Relaxed crystal structures

Se2Br2 (Aea2), relaxed in r2SCAN+rVV10:
{"group": "Aea2", "cell": {"a": 14.524, "b": 6.495, "c": 5.072}, "sites": [["Se", "8b", 0.0508, 0.1321, 0], ["Br", "8b", 0.1684, 0.0651, 0.3233]]}

SeBr4 (I-43m), relaxed in r2SCAN+rVV10:
{"group": "I-43m", "cell": {"a": 10.735}, "sites": [["Se", "8c", 0.1419, 0.1419, 0.1419], ["Br", "8c", 0.8744, 0.8744, 0.8744], ["Br", "24g", 0.1277, 0.1277, 0.3641]]}

Se6I2 (C2), relaxed in r2SCAN+rVV10:
{"group": "C2", "cell": {"a": 11.839, "b": 4.259, "c": 10.168, "beta": 94.21}, "sites": [["I", "4c", 0.9097, 0.887, 0.8078], ["Se", "4c", 0.7037, 0.9632, 0.8795], ["Se", "4c", 0.6408, 0.2976, 0.7046], ["Se", "4c", 0.5973, 0.9463, 0.5185]]}

Se6Br2 (C2), relaxed in r2SCAN+rVV10:
{"group": "C2", "cell": {"a": 11.654, "b": 4.154, "c": 10.046, "beta": 93.27}, "sites": [["Br", "4c", 0.9021, 0.887, 0.823], ["Se", "4c", 0.7068, 0.9619, 0.872], ["Se", "4c", 0.6466, 0.2969, 0.6957], ["Se", "4c", 0.6001, 0.9505, 0.5083]]}

Se18Br2 (C2), relaxed in r2SCAN+rVV10:
{"group": "C2", "cell": {"a": 7.434, "b": 4.235, "c": 35.068, "beta": 93.72}, "sites": [["Se", "4c", 0.1213, 0.8695, 0.0241], ["Se", "4c", 0.0204, 0.2154, 0.0722], ["Se", "4c", 0.9195, 0.8695, 0.1204], ["Se", "4c", 0.1621, 0.8695, 0.1686], ["Se", "4c", 0.0608, 0.2153, 0.2167], ["Se", "4c", 0.9594, 0.8691, 0.2648], ["Se", "4c", 0.2008, 0.8658, 0.313], ["Se", "4c", 0.089, 0.2099, 0.3612], ["Se", "4c", 0.9711, 0.8857, 0.4078], ["Br", "4c", 0.1812, 0.943, 0.4612]]}

Se11Br2 (C2), relaxed in r2SCAN+rVV10:
{"group": "C2", "cell": {"a": 7.024, "b": 4.55, "c": 22.95, "beta": 97.28}, "sites": [["Se", "2a", 0, 0.229, 0], ["Se", "4c", 0.9245, 0.8956, 0.0741], ["Se", "4c", 0.2007, 0.8952, 0.1466], ["Se", "4c", 0.1273, 0.2269, 0.2209], ["Se", "4c", 1.0593, 0.8813, 0.2955], ["Se", "4c", 0.3315, 0.8572, 0.3651], ["Br", "4c", 0.2636, 0.1601, 0.4448]]}

Se3I2Br2 (P-1), relaxed in r2SCAN+rVV10:
{"group": "P-1", "cell": {"a": 8.995, "b": 13.559, "c": 4.328, "alpha": 100.58, "beta": 88.49, "gamma": 110}, "sites": [["Se", "2i", 0.1407, 0.1678, 0.2302], ["Se", "2i", 0.8876, 0.1092, 0.945], ["Se", "2i", 0.7456, 0.9442, 0.1016], ["I", "2i", 0.1827, 0.3683, 0.9744], ["Br", "2i", 0.1981, 0.5419, 0.8088], ["I", "2i", 0.6822, 0.1943, 0.3365], ["Br", "2i", 0.4682, 0.2673, 0.6273]]}

Se3I2Br2 (C2/m), relaxed in r2SCAN+rVV10:
{"group": "C2/m", "cell": {"a": 13.535, "b": 16.426, "c": 4.369, "beta": 88.75}, "sites": [["Se", "8j", 0.0816, 0.1083, 0.1067], ["Se", "4i", 0.8385, 0, 0.1621], ["I", "8j", 0.1285, 0.2558, 0.7578], ["Br", "8j", 0.1603, 0.3975, 0.517]]}

Se3I2Br2 (P-1), relaxed in r2SCAN+rVV10:
{"group": "P-1", "cell": {"a": 10.37, "b": 10.89, "c": 4.399, "alpha": 88.9, "beta": 89.93, "gamma": 101.19}, "sites": [["Se", "2i", 0.9685, 0.1862, 0.0948], ["Se", "2i", 0.1959, 0.9806, 0.1072], ["Se", "2i", 0.8389, 0.8397, 0.1711], ["I", "2i", 0.8699, 0.3852, 0.7737], ["I", "2i", 0.3836, 0.8759, 0.7489], ["Br", "2i", 0.7715, 0.5731, 0.5788], ["Br", "2i", 0.5471, 0.7577, 0.4915]]}

Se10I2 (C2), relaxed in r2SCAN+rVV10:
{"group": "C2", "cell": {"a": 7.531, "b": 4.225, "c": 22.573, "beta": 102.33}, "sites": [["Se", "4c", 0.137, 0.886, 0.0382], ["Se", "4c", 0.0703, 0.2325, 0.1142], ["Se", "4c", 1.0036, 0.8889, 0.1906], ["Se", "4c", 0.2816, 0.9051, 0.2666], ["Se", "4c", 0.2333, 0.2684, 0.3405], ["I", "4c", 0.228, 0.9148, 0.4349]]}
